Relaxed structures: HfZr3CN3

In HfZr3CN3, every Zr atom was replaced by Ti, Nb or Ta. Each began in the structure of HfZr3CN3, and the atoms and the lattice relaxed within its symmetry.

HfZr3CN3 (Pm-3m), relaxed in BEEF-vdW (VASP):
{"group": "Pm-3m", "cell": {"a": 4.614}, "sites": [["C", "1b", 0.5, 0.5, 0.5], ["Hf", "1a", 0, 0, 0], ["N", "3d", 0, 0, 0.5], ["Zr", "3c", 0, 0.5, 0.5]]}

HfZr3CN3 (Pm-3m), relaxed in LDA (GPAW):
{"group": "Pm-3m", "cell": {"a": 4.53}, "sites": [["C", "1b", 0.5, 0.5, 0.5], ["Hf", "1a", 0, 0, 0], ["N", "3d", 0, 0, 0.5], ["Zr", "3c", 0, 0.5, 0.5]]}

HfZr3CN3 (Pm-3m), relaxed in HSE06 (our DFT code):
{"group": "Pm-3m", "cell": {"a": 4.583}, "sites": [["C", "1b", 0.5, 0.5, 0.5], ["Hf", "1a", 0, 0, 0], ["N", "3d", 0, 0, 0.5], ["Zr", "3c", 0, 0.5, 0.5]]}

HfZr3CN3 (Pm-3m), relaxed in HSE03 (our DFT code):
{"group": "Pm-3m", "cell": {"a": 4.586}, "sites": [["C", "1b", 0.5, 0.5, 0.5], ["Hf", "1a", 0, 0, 0], ["N", "3d", 0, 0, 0.5], ["Zr", "3c", 0, 0.5, 0.5]]}

HfTi3CN3 (Pm-3m), relaxed in BEEF-vdW (VASP):
{"group": "Pm-3m", "cell": {"a": 4.36}, "sites": [["C", "1b", 0.5, 0.5, 0.5], ["Hf", "1a", 0, 0, 0], ["N", "3d", 0, 0, 0.5], ["Ti", "3c", 0, 0.5, 0.5]]}

HfTi3CN3 (Pm-3m), relaxed in HSE03 (our DFT code):
{"group": "Pm-3m", "cell": {"a": 4.327}, "sites": [["C", "1b", 0.5, 0.5, 0.5], ["Hf", "1a", 0, 0, 0], ["N", "3d", 0, 0, 0.5], ["Ti", "3c", 0, 0.5, 0.5]]}

HfNb3CN3 (Pm-3m), relaxed in BEEF-vdW (VASP):
{"group": "Pm-3m", "cell": {"a": 4.47}, "sites": [["C", "1b", 0.5, 0.5, 0.5], ["Hf", "1a", 0, 0, 0], ["N", "3d", 0, 0, 0.5], ["Nb", "3c", 0, 0.5, 0.5]]}

HfNb3CN3 (Pm-3m), relaxed in LDA (GPAW):
{"group": "Pm-3m", "cell": {"a": 4.391}, "sites": [["C", "1b", 0.5, 0.5, 0.5], ["Hf", "1a", 0, 0, 0], ["N", "3d", 0, 0, 0.5], ["Nb", "3c", 0, 0.5, 0.5]]}

HfNb3CN3 (Pm-3m), relaxed in HSE06 (our DFT code):
{"group": "Pm-3m", "cell": {"a": 4.435}, "sites": [["C", "1b", 0.5, 0.5, 0.5], ["Hf", "1a", 0, 0, 0], ["N", "3d", 0, 0, 0.5], ["Nb", "3c", 0, 0.5, 0.5]]}

HfNb3CN3 (Pm-3m), relaxed in HSE03 (our DFT code):
{"group": "Pm-3m", "cell": {"a": 4.437}, "sites": [["C", "1b", 0.5, 0.5, 0.5], ["Hf", "1a", 0, 0, 0], ["N", "3d", 0, 0, 0.5], ["Nb", "3c", 0, 0.5, 0.5]]}

HfTa3CN3 (Pm-3m), relaxed in BEEF-vdW (VASP):
{"group": "Pm-3m", "cell": {"a": 4.464}, "sites": [["C", "1b", 0.5, 0.5, 0.5], ["Hf", "1a", 0, 0, 0], ["N", "3d", 0, 0, 0.5], ["Ta", "3c", 0, 0.5, 0.5]]}

HfTa3CN3 (Pm-3m), relaxed in LDA (GPAW):
{"group": "Pm-3m", "cell": {"a": 4.388}, "sites": [["C", "1b", 0.5, 0.5, 0.5], ["Hf", "1a", 0, 0, 0], ["N", "3d", 0, 0, 0.5], ["Ta", "3c", 0, 0.5, 0.5]]}

HfTa3CN3 (Pm-3m), relaxed in HSE06 (our DFT code):
{"group": "Pm-3m", "cell": {"a": 4.431}, "sites": [["C", "1b", 0.5, 0.5, 0.5], ["Hf", "1a", 0, 0, 0], ["N", "3d", 0, 0, 0.5], ["Ta", "3c", 0, 0.5, 0.5]]}

HfTa3CN3 (Pm-3m), relaxed in HSE03 (our DFT code):
{"group": "Pm-3m", "cell": {"a": 4.433}, "sites": [["C", "1b", 0.5, 0.5, 0.5], ["Hf", "1a", 0, 0, 0], ["N", "3d", 0, 0, 0.5], ["Ta", "3c", 0, 0.5, 0.5]]}

HfTi3CN3 (Pm-3m), held on the lattice of HfZr3CN3, relaxed in PBEsol (our DFT code):
{"group": "Pm-3m", "cell": {"a": 4.569}, "sites": [["C", "1b", 0.5, 0.5, 0.5], ["Hf", "1a", 0, 0, 0], ["N", "3d", 0, 0, 0.5], ["Ti", "3c", 0, 0.5, 0.5]]}

HfTi3CN3 (Pm-3m), held on the lattice of HfZr3CN3, relaxed in BEEF-vdW (VASP):
{"group": "Pm-3m", "cell": {"a": 4.614}, "sites": [["C", "1b", 0.5, 0.5, 0.5], ["Hf", "1a", 0, 0, 0], ["N", "3d", 0, 0, 0.5], ["Ti", "3c", 0, 0.5, 0.5]]}

HfTi3CN3 (Pm-3m), held on the lattice of HfZr3CN3, relaxed in LDA (GPAW):
{"group": "Pm-3m", "cell": {"a": 4.53}, "sites": [["C", "1b", 0.5, 0.5, 0.5], ["Hf", "1a", 0, 0, 0], ["N", "3d", 0, 0, 0.5], ["Ti", "3c", 0, 0.5, 0.5]]}

HfTi3CN3 (Pm-3m), held on the lattice of HfZr3CN3, relaxed in r2SCAN (our DFT code):
{"group": "Pm-3m", "cell": {"a": 4.602}, "sites": [["C", "1b", 0.5, 0.5, 0.5], ["Hf", "1a", 0, 0, 0], ["N", "3d", 0, 0, 0.5], ["Ti", "3c", 0, 0.5, 0.5]]}

HfTi3CN3 (Pm-3m), held on the lattice of HfZr3CN3, relaxed in HSE06 (our DFT code):
{"group": "Pm-3m", "cell": {"a": 4.583}, "sites": [["C", "1b", 0.5, 0.5, 0.5], ["Hf", "1a", 0, 0, 0], ["N", "3d", 0, 0, 0.5], ["Ti", "3c", 0, 0.5, 0.5]]}

HfTi3CN3 (Pm-3m), held on the lattice of HfZr3CN3, relaxed in HSE03 (our DFT code):
{"group": "Pm-3m", "cell": {"a": 4.586}, "sites": [["C", "1b", 0.5, 0.5, 0.5], ["Hf", "1a", 0, 0, 0], ["N", "3d", 0, 0, 0.5], ["Ti", "3c", 0, 0.5, 0.5]]}
